Monoclinic AgAlSeSO8 from first principles

AgAlSeSO8 was built from AgAlSe2O8 (C2/m; itself a constructed crystal) by replacing 50% of the Se by S in an ordered pattern.

How was it computed?
The geometry is from HSE06 (VASP, 520 eV cutoff) under symmetry constraints. Values from r2SCAN (VASP) follow a separate relaxation.

Computing times, on virtual CPUs of a shared Intel Xeon server
Method | k-points | One run
HSE06 (VASP) | 3×3×2 | 7.2 min on 2 CPUs
r2SCAN (VASP) | 6×6×4 | 5.2 min on 1 CPU
mBJ (VASP) | 6×6×4 | 10 min on 1 CPU
HLE17 (VASP) | 6×6×4 | 31 min on 1 CPU
CAM-B3LYP (VASP) | 4×4×2 | 4.6 min on 12 CPUs
HSE06+BSE (VASP) | 7×7×4 | 32 min on 16 CPUs
One run is the wall time to compute the 12-atom cell from scratch, at fixed geometry with those k-points, plus any analysis of its bands, orbitals and charges, which differs between methods. Semilocal runs correct the energies, forces and stresses of HSE06 (VASP) for a coarse k-mesh, and a single run's time leaves them out. The time of a method with +BSE in its name includes its semilocal bands and screening, but not the run whose gap it borrows.

The formation energy's elemental references include the S8 molecule. The HSE06 k-mesh is coarse, which can put its gap about 0.05 eV off.

Where are the atoms?
data_AgAlSeSO8
_symmetry_space_group_name_H-M 'Cm'
_symmetry_Int_Tables_number 8
_cell_length_a 8.1
_cell_length_b 5.177
_cell_length_c 7.671
_cell_angle_alpha 90
_cell_angle_beta 92.89
_cell_angle_gamma 90
loop_
_atom_site_label
_atom_site_fract_x
_atom_site_fract_y
_atom_site_fract_z
O1 0.2185 0 0.432
O2 0.7785 0 0.5396
O3 0.2736 0 0.1257
O4 0.7408 0 0.897
O5 0.0374 0.2438 0.6784
O6 0.4501 0.2305 0.3277
Al1 0.9994 0 0.4933
S1 0.3441 0 0.301
Se1 0.6567 0 0.7018
Ag1 0.0133 0 0.9973

What does the calculation predict?
Method | Band gap (eV) | Formation energy (eV/atom) | Volume per atom (Å³) | Harmonic-mean electron mass (m_e)
HSE06 | 4.52 | −1.417 | 13.39 | n/a
r2SCAN | 2.83 | −1.470 | 12.46 | 0.583

In HSE06 the gap is indirect; the valence edge is mainly Ag d and O p. In Quantum ESPRESSO, PBEsol gives a band gap of 2.08 eV (while in VASP it gives 1.92 eV). CAM-B3LYP typically makes a semiconductor's gap 2.5 eV too wide. The hybrid CAM-B3LYP in the program VASP disagrees on the band gap, giving 7.69 eV. mBJ in the program VASP disagrees on the harmonic-mean electron mass, giving 0.819 m_e. Excitons were added by the Bethe-Salpeter equation (HSE06+BSE, in VASP), on r2SCAN bands moved rigidly to the gap of HSE06. In tests, such excitons' binding energies lay 10 to 90% above those of published calculations. The ions are held still. In a polar crystal their screening weakens the real binding, at times severalfold if it is well under 1 eV. The equation's k-mesh and limited bands can put its refractive index 5% off, or 10% near the absorption edge. HSE06's gap is often 1 to 3 eV too narrow in a wide-gap crystal, and about 1 eV in a thin film, which puts the excitons too low by as much, and an index up to 15% too high. In HSE06+BSE, the lowest direct exciton's binding energy is 1.71 eV and the mean refractive index at 589 nm is 1.70. The binding energy counts from the smallest direct gap, and that exciton is dark or weak.

What is known of its stability?
At 0 K, PBEsol in the program VASP finds it unstable against strain, though PBEsol in the program Quantum ESPRESSO finds no imaginary vibration at the zone centre.